Relaxed point defects in Mg4Te3Se (Pmm2)

Each is one defect in a periodic cell, named by the atoms that it adds and removes. Nearby atoms may have rearranged, and its site needn't be the most stable one. Unless it was free, the lattice is the bulk crystal's, which may come from another functional.

One Se vacancy (Mg24Se5Te18, charge +2), relaxed in r2SCAN+rVV10:
47
Lattice="0 8.9518 -6.2808 0 8.9518 6.2808 13.3967 0 0" pbc="T T T"
Mg 4.584 8.928 -6.236
Mg 13.279 8.919 -6.239
Te 2.233 8.84 -4.746
Te 6.764 8.966 -4.614
Te 11.101 8.962 -4.614
Mg 2.234 6.513 -3.194
Mg 6.728 6.596 -3.184
Mg 11.137 6.593 -3.182
Mg 6.759 11.291 -3.136
Mg 11.102 11.286 -3.136
Mg 2.23 10.614 -2.717
Te 0.009 2.244 -1.545
Te 4.455 2.253 -1.541
Te 8.932 2.363 -1.503
Te 8.931 6.589 -1.499
Te 0.012 6.698 -1.541
Te 4.457 6.707 -1.542
Te 4.526 11.297 -1.501
Te 8.93 11.293 -1.456
Te 13.332 11.287 -1.497
Te 4.533 15.568 -1.494
Te 8.933 15.563 -1.454
Te 13.337 15.56 -1.499
Mg 5.17 4.48 -0.199
Mg 12.688 4.47 -0.203
Mg 8.93 8.934 -0.049
Mg 4.585 8.986 0.04
Mg 13.277 8.976 0.043
Mg 8.93 4.475 0.293
Mg 4.475 13.429 0.282
Mg 8.932 13.428 0.306
Mg 13.39 13.425 0.281
Te 2.233 9.061 1.532
Se 2.233 13.426 1.575
Se 6.683 13.429 1.636
Se 11.182 13.427 1.636
Se 6.78 4.479 1.703
Se 11.08 4.473 1.702
Te 6.762 8.943 1.666
Te 11.098 8.936 1.666
Mg 6.762 6.619 3.146
Mg 11.104 6.613 3.145
Mg 6.727 11.311 3.098
Mg 11.136 11.307 3.093
Mg 2.233 11.386 3.086
Mg 2.237 7.286 3.563
Mg 8.933 8.971 6.232

One Se vacancy (Mg24Se5Te18, charge -2), relaxed in r2SCAN+rVV10:
47
Lattice="0 8.9518 -6.2808 0 8.9518 6.2808 13.3967 0 0" pbc="T T T"
Mg 8.866 8.967 -6.251
Te 6.588 8.865 -4.651
Te 2.278 8.968 -4.575
Te 11.114 9.048 -4.625
Mg 2.634 11.711 -3.59
Mg 11.174 6.62 -3.226
Mg 2.233 6.579 -3.112
Mg 6.636 11.268 -3.145
Mg 11.213 11.433 -3.119
Mg 6.573 6.535 -3.047
Te 0.223 11.416 -1.716
Te 4.255 15.448 -1.705
Te 4.506 2.255 -1.563
Te 8.927 2.311 -1.551
Te 8.929 6.637 -1.551
Te 13.347 6.696 -1.544
Te 8.937 11.254 -1.501
Te 8.936 15.603 -1.501
Te 4.48 11.156 -1.414
Te 13.391 15.702 -1.406
Te 0.074 2.542 -1.312
Te 4.38 6.404 -1.307
Mg 0.104 9.089 -0.14
Mg 8.998 8.934 0.024
Mg 0.038 0.12 0.085
Mg 4.424 8.832 0.078
Mg 8.934 4.475 0.233
Mg 4.438 13.401 0.197
Mg 0.029 13.453 0.197
Mg 8.932 13.429 0.25
Mg 4.302 4.114 0.642
Mg 0.176 4.825 0.652
Se 6.787 4.402 1.637
Se 11.083 4.551 1.635
Te 6.746 8.851 1.645
Te 11.273 9.039 1.626
Se 2.231 13.428 1.632
Se 6.68 13.444 1.61
Se 11.184 13.409 1.61
Te 2.18 8.938 1.694
Mg 1.837 6.195 2.702
Mg 6.686 11.276 3.047
Mg 11.241 6.636 3.135
Mg 6.657 6.473 3.164
Mg 2.221 11.32 3.161
Mg 11.279 11.365 3.231
Mg 4.357 8.826 6.149

One Se vacancy (Mg24Se5Te18, charge +1, atomic moments summing to 0.2 μB), relaxed in r2SCAN+rVV10:
47
Lattice="0 8.9518 -6.2808 0 8.9518 6.2808 13.3967 0 0" pbc="T T T"
Te 2.234 8.859 -4.794
Te 6.747 8.962 -4.628
Te 11.113 8.973 -4.629
Mg 2.236 6.568 -3.216
Mg 6.728 6.589 -3.192
Mg 11.145 6.597 -3.198
Mg 6.745 11.288 -3.139
Mg 11.12 11.296 -3.139
Mg 2.237 10.131 -2.362
Te 4.47 2.245 -1.56
Te 13.389 2.256 -1.556
Te 0 6.711 -1.56
Te 4.472 6.698 -1.557
Te 8.923 2.347 -1.512
Te 8.939 6.601 -1.512
Te 4.537 11.326 -1.519
Te 8.932 11.276 -1.469
Te 13.335 11.335 -1.528
Te 4.525 15.517 -1.527
Te 13.327 15.526 -1.516
Te 8.93 15.572 -1.47
Mg 5.182 4.469 -0.218
Mg 12.679 4.486 -0.219
Mg 8.934 8.934 -0.034
Mg 4.579 9.011 -0.001
Mg 13.286 9.023 -0.003
Mg 4.575 17.833 -0.007
Mg 13.289 17.846 -0.004
Mg 8.931 4.475 0.269
Mg 0.009 13.427 0.281
Mg 4.458 13.425 0.28
Mg 8.932 13.426 0.277
Te 2.233 9.048 1.484
Se 2.234 13.427 1.61
Se 6.691 13.426 1.621
Se 11.173 13.429 1.622
Se 6.794 4.471 1.689
Se 11.067 4.479 1.688
Te 6.751 8.928 1.655
Te 11.116 8.94 1.657
Mg 6.739 6.604 3.145
Mg 11.12 6.613 3.145
Mg 2.231 11.336 3.069
Mg 6.72 11.307 3.082
Mg 11.134 11.316 3.09
Mg 2.228 7.784 3.925
Mg 8.93 8.964 6.244

One Te vacancy (Mg24Se6Te17, charge +2), relaxed in r2SCAN+rVV10:
47
Lattice="0 8.9518 -6.2808 0 8.9518 6.2808 13.3967 0 0" pbc="T T T"
Mg 8.931 8.953 -6.178
Te 6.655 8.954 -4.58
Te 11.207 8.953 -4.582
Mg 6.747 6.541 -3.162
Mg 11.118 6.541 -3.163
Mg 6.746 11.366 -3.164
Mg 11.117 11.365 -3.164
Mg 2.235 5.971 -2.767
Mg 2.232 11.937 -2.766
Te 8.933 2.287 -1.46
Te 0.033 2.402 -1.524
Te 4.435 2.401 -1.524
Te 4.518 6.646 -1.51
Te 13.347 6.646 -1.511
Te 8.933 6.667 -1.492
Te 8.931 11.239 -1.494
Te 4.518 11.26 -1.512
Te 13.344 11.26 -1.512
Te 0.034 15.504 -1.521
Te 4.435 15.503 -1.523
Te 8.934 15.619 -1.46
Mg 4.506 8.954 0.014
Mg 13.358 8.953 0.014
Mg 8.932 8.953 0.071
Mg 8.932 4.492 0.217
Mg 8.932 13.414 0.217
Mg 4.536 4.516 0.299
Mg 13.328 4.517 0.298
Mg 4.536 13.388 0.299
Mg 13.329 13.387 0.299
Se 6.738 4.486 1.621
Se 11.127 4.486 1.621
Se 2.233 4.563 1.565
Te 2.233 8.953 1.564
Se 2.234 13.343 1.567
Se 6.738 13.42 1.621
Se 11.127 13.42 1.621
Te 6.683 8.953 1.708
Te 11.181 8.953 1.708
Mg 6.733 6.553 3.14
Mg 11.134 6.553 3.14
Mg 2.234 6.677 3.066
Mg 2.234 11.229 3.067
Mg 6.732 11.352 3.139
Mg 11.132 11.353 3.138
Mg 5.044 8.952 5.821
Mg 12.818 8.953 5.819

One Te vacancy (Mg24Se6Te17, charge -2), relaxed in r2SCAN+rVV10:
47
Lattice="0 8.9518 -6.2808 0 8.9518 6.2808 13.3967 0 0" pbc="T T T"
Mg 8.933 8.952 -6.249
Mg 3.923 8.575 -5.682
Mg 0.552 9.328 -5.672
Te 6.654 8.9 -4.661
Te 11.214 9.006 -4.662
Mg 2.548 6.806 -3.675
Mg 1.918 11.104 -3.672
Mg 6.652 6.547 -3.168
Mg 11.223 6.642 -3.169
Mg 6.643 11.265 -3.171
Mg 11.224 11.356 -3.166
Te 0.212 6.731 -1.747
Te 4.261 11.176 -1.744
Te 8.918 2.327 -1.514
Te 13.346 2.316 -1.495
Te 4.454 6.563 -1.499
Te 8.953 6.621 -1.531
Te 0.021 11.342 -1.489
Te 8.916 11.285 -1.536
Te 4.512 15.588 -1.501
Te 8.942 15.576 -1.512
Te 4.353 2.074 -1.248
Te 0.106 15.832 -1.247
Mg 4.426 8.944 -0.078
Mg 0.043 8.96 -0.075
Mg 8.932 8.955 -0.016
Mg 0.075 4.582 0.112
Mg 4.391 13.325 0.112
Mg 4.426 4.434 0.278
Mg 8.999 4.489 0.28
Mg 8.866 13.413 0.28
Mg 0.038 13.473 0.282
Se 6.736 4.453 1.609
Se 2.192 4.607 1.619
Se 11.258 4.57 1.636
Te 11.191 8.913 1.616
Te 6.673 8.992 1.615
Se 2.274 13.304 1.621
Se 6.607 13.334 1.635
Se 11.125 13.452 1.615
Te 2.235 8.955 1.652
Mg 6.685 6.585 3.089
Mg 11.177 11.317 3.092
Mg 2.227 6.614 3.221
Mg 2.233 11.296 3.222
Mg 11.316 6.626 3.277
Mg 6.543 11.278 3.278

One Te vacancy (Mg24Se6Te17, charge +1, atomic moments summing to 0.2 μB), relaxed in r2SCAN+rVV10:
47
Lattice="0 8.9518 -6.2808 0 8.9518 6.2808 13.3967 0 0" pbc="T T T"
Mg 8.932 8.95 -6.171
Te 11.203 8.948 -4.58
Te 6.662 8.951 -4.579
Mg 6.736 6.545 -3.158
Mg 11.131 6.546 -3.155
Mg 6.731 11.357 -3.158
Mg 11.127 11.355 -3.161
Mg 2.24 5.624 -2.531
Mg 2.221 12.321 -2.488
Te 8.935 2.289 -1.471
Te 0.034 2.399 -1.535
Te 4.436 2.399 -1.544
Te 4.536 6.664 -1.505
Te 8.933 6.655 -1.492
Te 13.338 6.666 -1.512
Te 4.526 11.233 -1.519
Te 8.93 11.247 -1.496
Te 13.32 11.232 -1.506
Te 0.033 15.508 -1.54
Te 4.442 15.51 -1.539
Te 8.932 15.612 -1.468
Mg 4.508 8.955 0.013
Mg 13.357 8.95 0.015
Mg 8.934 8.953 0.054
Mg 8.933 4.484 0.224
Mg 8.932 13.417 0.224
Mg 4.522 4.522 0.278
Mg 13.346 4.527 0.277
Mg 4.522 13.375 0.263
Mg 13.34 13.379 0.268
Se 2.234 4.564 1.541
Se 2.234 13.342 1.528
Se 6.736 4.473 1.614
Se 11.131 4.474 1.614
Te 2.235 8.955 1.571
Se 6.732 13.431 1.611
Se 11.13 13.432 1.614
Te 6.693 8.953 1.709
Te 11.172 8.952 1.712
Mg 2.231 11.259 3.049
Mg 6.722 6.544 3.135
Mg 11.144 6.542 3.138
Mg 2.238 6.656 3.054
Mg 6.723 11.363 3.134
Mg 11.149 11.364 3.136
Mg 5.19 8.955 5.714
Mg 12.662 8.952 5.704

One Mg vacancy (Mg23Se6Te18, charge -2), relaxed in r2SCAN+rVV10:
47
Lattice="0 8.9518 -6.2808 0 8.9518 6.2808 13.3967 0 0" pbc="T T T"
Te 2.206 8.96 -4.634
Te 6.699 8.984 -4.643
Te 11.191 8.96 -4.637
Mg 6.698 6.594 -3.155
Mg 2.226 11.399 -3.204
Mg 11.173 11.4 -3.209
Mg 2.108 6.594 -3.108
Mg 11.285 6.597 -3.11
Mg 6.7 11.345 -3.122
Te 4.453 2.331 -1.541
Te 8.942 2.332 -1.542
Te 4.452 6.621 -1.541
Te 8.942 6.622 -1.54
Te 4.455 11.255 -1.487
Te 8.946 11.255 -1.488
Te 13.395 11.264 -1.509
Te 4.448 15.603 -1.487
Te 8.943 15.601 -1.487
Te 13.394 15.604 -1.505
Te 0.002 2.49 -1.408
Te 13.393 6.47 -1.407
Mg 13.394 8.847 -0.1
Mg 4.432 0.036 0.011
Mg 8.964 0.035 0.007
Mg 4.432 8.917 0.009
Mg 8.965 8.918 0.01
Mg 0 13.433 0.235
Mg 4.431 4.476 0.288
Mg 8.953 4.476 0.289
Mg 4.44 13.43 0.259
Mg 8.958 13.428 0.258
Se 2.295 4.476 1.603
Se 6.694 4.477 1.624
Se 11.093 4.478 1.6
Te 2.204 8.947 1.644
Te 6.698 8.92 1.638
Te 11.192 8.95 1.647
Se 2.225 13.43 1.626
Se 6.699 13.429 1.611
Se 11.172 13.43 1.626
Mg 2.22 6.508 3.074
Mg 11.172 6.508 3.072
Mg 6.698 11.31 3.124
Mg 6.696 6.559 3.161
Mg 2.111 11.31 3.17
Mg 11.287 11.315 3.174
Mg 0.002 9.068 6.184

One Mg vacancy (Mg23Se6Te18, charge -1, atomic moments summing to 0.5 μB), relaxed in r2SCAN+rVV10:
47
Lattice="0 8.9518 -6.2808 0 8.9518 6.2808 13.3967 0 0" pbc="T T T"
Mg 4.441 8.972 -6.264
Te 2.206 8.964 -4.604
Te 6.697 8.972 -4.634
Te 11.189 8.977 -4.613
Mg 2.209 6.53 -3.177
Mg 11.197 6.545 -3.181
Mg 2.23 11.41 -3.173
Mg 11.174 11.422 -3.18
Mg 6.701 6.596 -3.139
Mg 6.701 11.34 -3.132
Te 4.438 2.33 -1.518
Te 8.946 2.339 -1.517
Te 13.389 2.696 -1.476
Te 0.002 6.284 -1.499
Te 4.451 6.615 -1.515
Te 8.953 6.624 -1.518
Te 0 11.172 -1.486
Te 4.465 11.248 -1.494
Te 8.94 11.254 -1.497
Te 4.458 15.603 -1.489
Te 8.929 15.607 -1.491
Te 13.395 15.686 -1.481
Mg 8.951 0.026 0.014
Mg 0.003 0.199 -0.014
Mg 13.392 8.759 -0.005
Mg 4.443 8.929 0.015
Mg 8.955 8.936 0.015
Mg 0 13.428 0.175
Mg 4.49 13.423 0.23
Mg 8.905 13.428 0.229
Mg 4.431 4.471 0.318
Mg 8.964 4.482 0.317
Se 2.243 13.419 1.547
Se 11.152 13.431 1.546
Se 2.261 4.473 1.603
Se 6.698 4.478 1.629
Se 11.135 4.489 1.601
Te 6.698 8.936 1.647
Se 6.697 13.428 1.637
Te 2.21 8.932 1.674
Te 11.183 8.944 1.68
Mg 2.225 6.489 3.106
Mg 11.165 6.5 3.111
Mg 6.693 11.31 3.145
Mg 2.182 11.357 3.113
Mg 11.2 11.372 3.113
Mg 6.694 6.568 3.151

One interstitial Te atom (Mg24Se6Te19, charge -2), relaxed in r2SCAN+rVV10:
49
Lattice="0 8.9518 -6.2808 0 8.9518 6.2808 13.3967 0 0" pbc="T T T"
Mg 8.935 9.297 -5.95
Te 2.237 9.057 -4.791
Te 6.625 9.092 -4.478
Te 11.244 9.098 -4.477
Mg 2.238 6.681 -3.356
Mg 6.755 6.576 -3.22
Mg 11.112 6.581 -3.223
Te 8.937 13.364 -3.17
Mg 2.238 11.325 -3.137
Mg 6.817 11.522 -3.058
Mg 11.067 11.533 -3.061
Te 0.045 6.659 -1.704
Te 4.428 6.66 -1.698
Te 8.933 2.392 -1.518
Te 8.936 6.525 -1.505
Te 4.488 11.26 -1.474
Te 13.387 11.26 -1.469
Te 4.487 15.547 -1.47
Te 13.38 15.551 -1.469
Te 8.93 16.014 -1.089
Te 8.937 10.782 -1.042
Mg 0.269 4.462 -0.019
Mg 4.206 4.459 -0.019
Mg 4.557 8.878 -0.041
Mg 13.31 8.873 -0.042
Mg 8.931 13.403 0.013
Mg 4.473 13.405 0.274
Mg 13.394 13.409 0.276
Mg 8.935 4.456 0.372
Mg 8.934 8.548 0.374
Se 6.224 4.452 1.352
Se 11.649 4.465 1.356
Te 2.234 8.815 1.509
Se 2.238 4.459 1.615
Se 2.235 13.406 1.601
Se 6.731 13.412 1.565
Se 11.134 13.416 1.564
Te 6.606 8.749 1.819
Te 11.262 8.757 1.819
Mg 2.234 11.192 2.944
Mg 6.761 11.281 3.04
Mg 11.107 11.288 3.041
Mg 6.815 6.304 3.212
Mg 11.048 6.314 3.219
Mg 2.234 6.539 3.152
Te 0.03 11.214 4.582
Te 4.439 11.212 4.58
Mg 4.566 8.987 6.229
Mg 13.304 8.989 6.232

One interstitial Te atom (Mg24Se6Te19, charge -1, atomic moments summing to 0.6 μB), loosely relaxed in r2SCAN+rVV10:
49
Lattice="0 8.9518 -6.2808 0 8.9518 6.2808 13.3967 0 0" pbc="T T T"
Te 2.234 9.067 -4.804
Te 11.217 8.871 -4.727
Te 6.691 9.067 -4.537
Mg 11.672 11.389 -3.693
Mg 2.291 6.699 -3.362
Mg 11.121 6.527 -3.165
Mg 2.185 11.345 -3.178
Mg 6.709 6.692 -3.055
Mg 6.722 11.464 -3.08
Te 9.37 12.479 -2.93
Te 0.081 6.743 -1.745
Te 4.499 2.369 -1.623
Te 4.396 6.744 -1.572
Te 13.357 15.474 -1.58
Te 8.925 2.398 -1.523
Te 13.363 11.218 -1.512
Te 4.365 11.345 -1.526
Te 8.949 6.513 -1.431
Te 4.36 15.611 -1.43
Te 8.837 15.788 -1.376
Te 8.151 10.937 -0.544
Mg 0.363 4.56 -0.111
Mg 4.558 0.1 -0.043
Mg 13.34 8.884 -0.009
Mg 4.531 9.019 -0.008
Mg 8.888 0.178 0.08
Mg 4.41 4.54 0.105
Mg 13.372 13.398 0.232
Mg 8.855 13.492 0.223
Mg 4.438 13.453 0.29
Mg 8.964 8.565 0.367
Mg 9.003 4.369 0.498
Se 11.62 4.63 1.164
Se 6.496 4.536 1.515
Se 2.294 4.483 1.572
Te 2.233 8.922 1.563
Se 2.195 13.427 1.605
Se 11.125 13.399 1.569
Se 6.622 13.601 1.696
Te 11.255 8.761 1.819
Te 6.572 8.784 1.867
Mg 2.26 11.277 3.038
Mg 6.757 11.364 3.003
Mg 2.215 6.578 3.083
Mg 11.115 11.278 3.063
Mg 11.018 6.2 3.173
Mg 6.614 6.405 3.271
Te 0.02 11.232 4.632
Mg 13.388 8.887 6.117

One interstitial Mg atom (Mg25Se6Te18, charge +1, atomic moments summing to 0.2 μB), relaxed in r2SCAN+rVV10:
49
Lattice="0 8.9518 -6.2808 0 8.9518 6.2808 13.3967 0 0" pbc="T T T"
Te 6.626 9.036 -4.697
Te 11.24 9.034 -4.685
Te 2.234 8.932 -4.582
Mg 6.753 6.511 -3.253
Mg 11.121 6.508 -3.249
Mg 2.238 11.347 -3.179
Mg 2.236 6.551 -3.107
Mg 8.931 8.832 -3.142
Mg 6.565 11.415 -3.138
Mg 11.305 11.414 -3.129
Te 4.537 6.629 -1.558
Te 13.335 6.627 -1.553
Te 8.932 11.192 -1.554
Te 8.933 15.529 -1.567
Te 0.038 2.346 -1.524
Te 4.424 2.353 -1.524
Te 8.932 2.388 -1.458
Te 0.058 11.255 -1.468
Te 4.418 11.26 -1.47
Te 4.485 15.574 -1.483
Te 13.383 15.572 -1.484
Te 8.935 6.631 -1.393
Mg 0.029 8.916 -0.001
Mg 4.442 8.918 -0.008
Mg 0.041 4.49 0.232
Mg 4.432 4.497 0.23
Mg 8.932 8.926 0.241
Mg 0.033 13.418 0.262
Mg 4.437 13.42 0.264
Mg 8.938 4.466 0.437
Mg 8.933 13.552 0.351
Se 2.237 4.497 1.617
Se 6.639 4.492 1.619
Se 11.233 4.488 1.623
Se 2.234 13.448 1.624
Se 6.682 13.355 1.589
Se 11.185 13.354 1.587
Te 2.238 8.902 1.66
Te 6.633 8.987 1.691
Te 11.229 8.985 1.693
Mg 6.681 6.594 3.103
Mg 11.186 6.593 3.103
Mg 2.231 11.317 3.061
Mg 2.236 6.557 3.17
Mg 6.688 11.334 3.186
Mg 11.174 11.333 3.184
Mg 8.936 8.913 6.163
Mg 0.148 8.976 6.197
Mg 4.318 8.981 6.193

Se in place of one Mg atom (Mg23Se7Te18, charge -2), loosely relaxed in r2SCAN+rVV10:
48
Lattice="0 8.9518 -6.2808 0 8.9518 6.2808 13.3967 0 0" pbc="T T T"
Mg 9.031 8.969 -6.264
Se 1.685 9.774 -5.547
Te 11.289 8.917 -4.765
Te 6.674 9.032 -4.779
Te 2.901 8.414 -3.672
Mg 2.122 11.234 -3.409
Mg 11.088 6.645 -3.274
Mg 6.614 6.678 -3.234
Mg 11.102 11.167 -3.237
Mg 6.668 11.305 -3.15
Mg 2.055 6.006 -2.858
Te 8.917 2.332 -1.571
Te 13.352 2.28 -1.575
Te 4.469 2.373 -1.616
Te 8.856 6.633 -1.57
Te 13.363 11.248 -1.603
Te 4.388 11.407 -1.575
Te 8.883 15.624 -1.585
Te 8.899 11.257 -1.513
Te 4.366 15.711 -1.487
Te 4.512 6.499 -1.391
Te 13.184 6.536 -1.423
Te 13.342 15.762 -1.424
Mg 13.358 8.947 -0.069
Mg 4.377 9.006 -0.146
Mg 8.905 8.927 -0.016
Mg 4.14 0.145 0.075
Mg 13.332 13.491 0.076
Mg 13.31 4.326 0.244
Mg 8.896 4.476 0.214
Mg 4.412 13.523 0.221
Mg 8.905 13.475 0.172
Mg 4.43 4.361 0.341
Se 2.158 13.274 1.526
Se 11.117 13.434 1.539
Se 11.082 4.418 1.64
Se 2.169 4.557 1.606
Te 2.201 8.897 1.562
Te 11.13 8.926 1.614
Te 6.617 8.987 1.563
Se 6.67 13.494 1.557
Se 6.685 4.489 1.653
Mg 6.596 6.642 3.129
Mg 2.143 11.224 3.092
Mg 11.182 11.345 3.071
Mg 6.7 11.37 3.053
Mg 11.237 6.532 3.159
Mg 2.071 6.589 3.187

Se in place of one Mg atom (Mg23Se7Te18, charge -4), relaxed in r2SCAN+rVV10:
48
Lattice="0 8.9518 -6.2808 0 8.9518 6.2808 13.3967 0 0" pbc="T T T"
Te 6.668 9.111 -4.687
Te 2.226 9.146 -4.591
Te 11.179 9.228 -4.59
Mg 2.078 6.665 -3.266
Mg 6.682 6.666 -3.338
Mg 11.294 6.721 -3.294
Mg 1.822 11.689 -3.258
Mg 11.459 11.796 -3.258
Mg 6.588 11.511 -3.183
Te 8.945 6.725 -1.756
Te 4.431 6.665 -1.734
Te 0.023 2.499 -1.554
Te 13.369 6.458 -1.563
Te 8.911 11.238 -1.497
Te 4.485 15.61 -1.503
Te 4.382 11.16 -1.427
Te 9.011 15.692 -1.418
Te 13.343 11.084 -1.22
Te 0.047 15.773 -1.203
Mg 4.54 4.434 -0.096
Mg 8.855 4.515 -0.084
Mg 8.963 0.11 0.031
Mg 0.007 0.296 0.027
Mg 13.387 8.659 0.022
Mg 4.43 8.838 0.021
Mg 8.98 8.92 -0.025
Mg 4.451 13.412 0.17
Mg 8.944 13.44 0.175
Mg 0.001 13.423 0.251
Se 6.691 4.465 1.283
Te 6.723 8.782 1.589
Se 2.25 13.41 1.602
Se 6.696 13.421 1.564
Se 11.147 13.443 1.602
Te 2.214 8.692 1.689
Te 11.17 8.77 1.692
Se 3.416 4.382 2.043
Se 9.946 4.613 2.073
Se 13.382 4.486 2.197
Mg 6.713 11.227 2.944
Mg 1.904 6.134 3.009
Mg 11.561 6.243 3.042
Mg 2.102 11.19 2.998
Mg 11.314 11.246 3.025
Mg 6.811 6.379 3.092
Te 4.452 11.167 4.529
Te 8.96 11.235 4.558
Mg 4.414 8.969 6.257

Se in place of one Mg atom (Mg23Se7Te18, charge -1, atomic moments summing to 0.6 μB), loosely relaxed in r2SCAN+rVV10:
48
Lattice="0 8.9518 -6.2808 0 8.9518 6.2808 13.3967 0 0" pbc="T T T"
Mg 8.991 8.958 -6.25
Te 11.279 8.948 -4.777
Te 6.619 8.999 -4.733
Te 2.675 8.454 -3.776
Mg 2.102 11.308 -3.371
Mg 11.104 6.648 -3.308
Mg 6.67 6.624 -3.231
Mg 11.095 11.197 -3.243
Mg 6.672 11.321 -3.162
Mg 2.143 5.898 -2.851
Te 4.45 2.385 -1.58
Te 8.9 6.638 -1.573
Te 13.348 11.263 -1.604
Te 4.379 11.36 -1.604
Te 8.901 2.325 -1.534
Te 13.367 2.308 -1.516
Te 4.505 6.565 -1.455
Te 13.251 6.559 -1.502
Te 8.894 11.257 -1.524
Te 8.881 15.612 -1.547
Te 4.365 15.657 -1.494
Te 13.345 15.782 -1.387
Mg 4.398 9.018 -0.092
Mg 13.357 8.954 -0.08
Mg 4.203 0.081 0.015
Mg 8.907 8.934 -0.02
Mg 13.311 13.495 0.088
Mg 8.912 4.496 0.22
Mg 8.909 13.447 0.192
Mg 4.419 13.464 0.213
Mg 4.445 4.431 0.33
Mg 13.306 4.419 0.271
Se 1.714 0.958 0.605
Se 2.158 13.224 1.515
Se 6.689 4.5 1.638
Se 11.096 4.457 1.649
Se 2.178 4.583 1.596
Te 2.189 8.867 1.563
Te 11.144 8.908 1.61
Te 6.631 8.976 1.586
Se 11.124 13.397 1.574
Se 6.663 13.455 1.563
Mg 6.617 6.63 3.141
Mg 2.158 11.172 3.083
Mg 11.138 11.289 3.091
Mg 6.694 11.351 3.078
Mg 11.231 6.549 3.199
Mg 2.054 6.582 3.212

Se in place of one Mg atom (Mg23Se7Te18, charge -3, atomic moments summing to 0.7 μB), relaxed in r2SCAN+rVV10:
48
Lattice="0 8.9518 -6.2808 0 8.9518 6.2808 13.3967 0 0" pbc="T T T"
Te 6.689 9.069 -4.71
Te 2.215 9.104 -4.607
Te 11.175 9.125 -4.614
Mg 6.689 6.644 -3.336
Mg 2.098 6.649 -3.223
Mg 11.283 6.671 -3.233
Mg 1.885 11.58 -3.235
Mg 11.479 11.603 -3.236
Mg 6.682 11.397 -3.109
Te 4.461 6.672 -1.7
Te 8.92 6.69 -1.707
Te 0.011 2.504 -1.525
Te 13.382 6.46 -1.535
Te 4.379 11.209 -1.5
Te 8.995 11.224 -1.51
Te 4.394 15.626 -1.512
Te 9.009 15.644 -1.498
Te 13.382 11.134 -1.238
Te 0.009 15.721 -1.23
Mg 4.414 0.038 -0.021
Mg 8.97 0.057 -0.015
Mg 0.001 0.267 -0.003
Mg 4.639 4.464 -0.043
Mg 8.75 4.488 -0.041
Mg 13.391 8.689 -0.001
Mg 4.418 8.891 -0.014
Mg 8.983 8.908 -0.017
Mg 4.435 13.42 0.164
Mg 8.957 13.431 0.164
Mg 13.395 13.425 0.31
Se 6.693 4.475 1.518
Se 6.696 13.426 1.523
Te 6.701 8.831 1.57
Se 2.257 13.42 1.615
Se 11.135 13.434 1.616
Te 2.213 8.788 1.674
Te 11.181 8.809 1.684
Se 3.097 4.462 1.857
Se 10.28 4.506 1.87
Se 13.39 4.484 2.004
Mg 6.704 11.257 2.944
Mg 1.905 6.31 3.047
Mg 11.509 6.332 3.05
Mg 2.111 11.241 3.057
Mg 11.294 11.263 3.07
Mg 6.709 6.504 3.171
Te 4.476 11.21 4.577
Te 8.925 11.23 4.587

Te in place of one Mg atom (Mg23Se6Te19, charge +1, atomic moments summing to 0.6 μB), loosely relaxed in r2SCAN+rVV10:
48
Lattice="0 8.9518 -6.2808 0 8.9518 6.2808 13.3967 0 0" pbc="T T T"
Mg 8.84 8.945 -6.275
Te 2.194 8.948 -4.631
Te 6.642 8.946 -4.61
Te 10.947 8.95 -4.403
Mg 6.696 6.563 -3.152
Mg 6.69 11.329 -3.155
Mg 11.171 6.467 -3.059
Mg 2.257 6.569 -3.141
Mg 2.255 11.328 -3.144
Mg 11.157 11.432 -3.061
Te 0.064 2.593 -1.648
Te 0.054 15.335 -1.632
Te 4.517 2.317 -1.483
Te 8.965 2.306 -1.484
Te 0.03 6.635 -1.492
Te 4.477 6.633 -1.501
Te 8.917 6.623 -1.489
Te 0.023 11.278 -1.5
Te 4.472 11.264 -1.504
Te 8.907 11.27 -1.489
Te 4.508 15.579 -1.485
Te 8.959 15.585 -1.487
Mg 4.501 8.949 -0.003
Mg 8.934 8.948 0.013
Mg 0.007 8.959 0.005
Mg 4.438 17.899 0
Mg 4.496 4.483 0.249
Mg 4.496 13.414 0.246
Mg 8.903 4.467 0.254
Mg 0.026 13.342 0.347
Mg 8.903 13.425 0.254
Mg 0.031 4.574 0.352
Se 2.272 4.469 1.628
Se 6.704 4.48 1.635
Se 11.155 4.468 1.599
Te 2.248 8.95 1.635
Se 2.27 13.432 1.623
Se 6.703 13.415 1.635
Se 11.153 13.432 1.601
Te 6.714 8.948 1.663
Te 11.185 8.951 1.656
Mg 2.37 6.589 3.084
Mg 6.726 6.581 3.138
Mg 11.123 6.57 3.089
Mg 2.391 11.315 3.074
Mg 6.735 11.314 3.138
Mg 11.121 11.332 3.089
Te 12.85 8.961 5.919

Mg in place of one Se atom (Mg25Se5Te18, charge +4), relaxed in r2SCAN+rVV10:
48
Lattice="0 8.9518 -6.2808 0 8.9518 6.2808 13.3967 0 0" pbc="T T T"
Mg 4.592 9.036 -6.193
Mg 8.896 8.985 -6.24
Mg 13.266 9.077 -6.187
Te 2.235 9.28 -4.751
Te 11.095 9.066 -4.552
Te 6.733 9.005 -4.511
Mg 2.291 6.903 -3.498
Mg 11.107 6.684 -3.216
Mg 6.816 6.629 -3.148
Mg 6.727 11.301 -2.989
Mg 11.173 11.33 -2.992
Mg 2.257 10.853 -2.544
Te 4.332 2.326 -1.604
Te 0.068 2.416 -1.553
Mg 2.221 4.484 -1.627
Te 4.384 6.545 -1.55
Te 0.13 6.638 -1.613
Te 8.95 11.272 -1.376
Te 8.918 15.578 -1.368
Te 8.85 2.462 -1.33
Te 9.006 6.488 -1.319
Te 13.344 11.278 -1.26
Te 4.519 15.574 -1.262
Te 4.563 11.242 -1.248
Te 13.311 15.61 -1.25
Mg 5.894 4.382 -0.592
Mg 11.96 4.586 -0.599
Mg 8.97 8.92 0.046
Mg 4.607 8.827 0.103
Mg 13.272 8.869 0.099
Mg 8.928 13.423 0.351
Mg 4.525 13.413 0.476
Mg 13.335 13.44 0.475
Mg 8.932 4.467 0.731
Te 2.235 8.63 1.533
Te 6.774 8.835 1.738
Se 6.636 4.458 1.799
Se 11.231 4.489 1.796
Te 11.13 8.892 1.778
Se 2.231 13.425 1.843
Se 6.741 13.421 1.777
Se 11.116 13.435 1.775
Mg 2.172 10.998 2.802
Mg 6.738 11.221 3.069
Mg 11.04 11.275 3.129
Mg 6.699 6.566 3.295
Mg 11.139 6.591 3.297
Mg 2.216 7.021 3.716
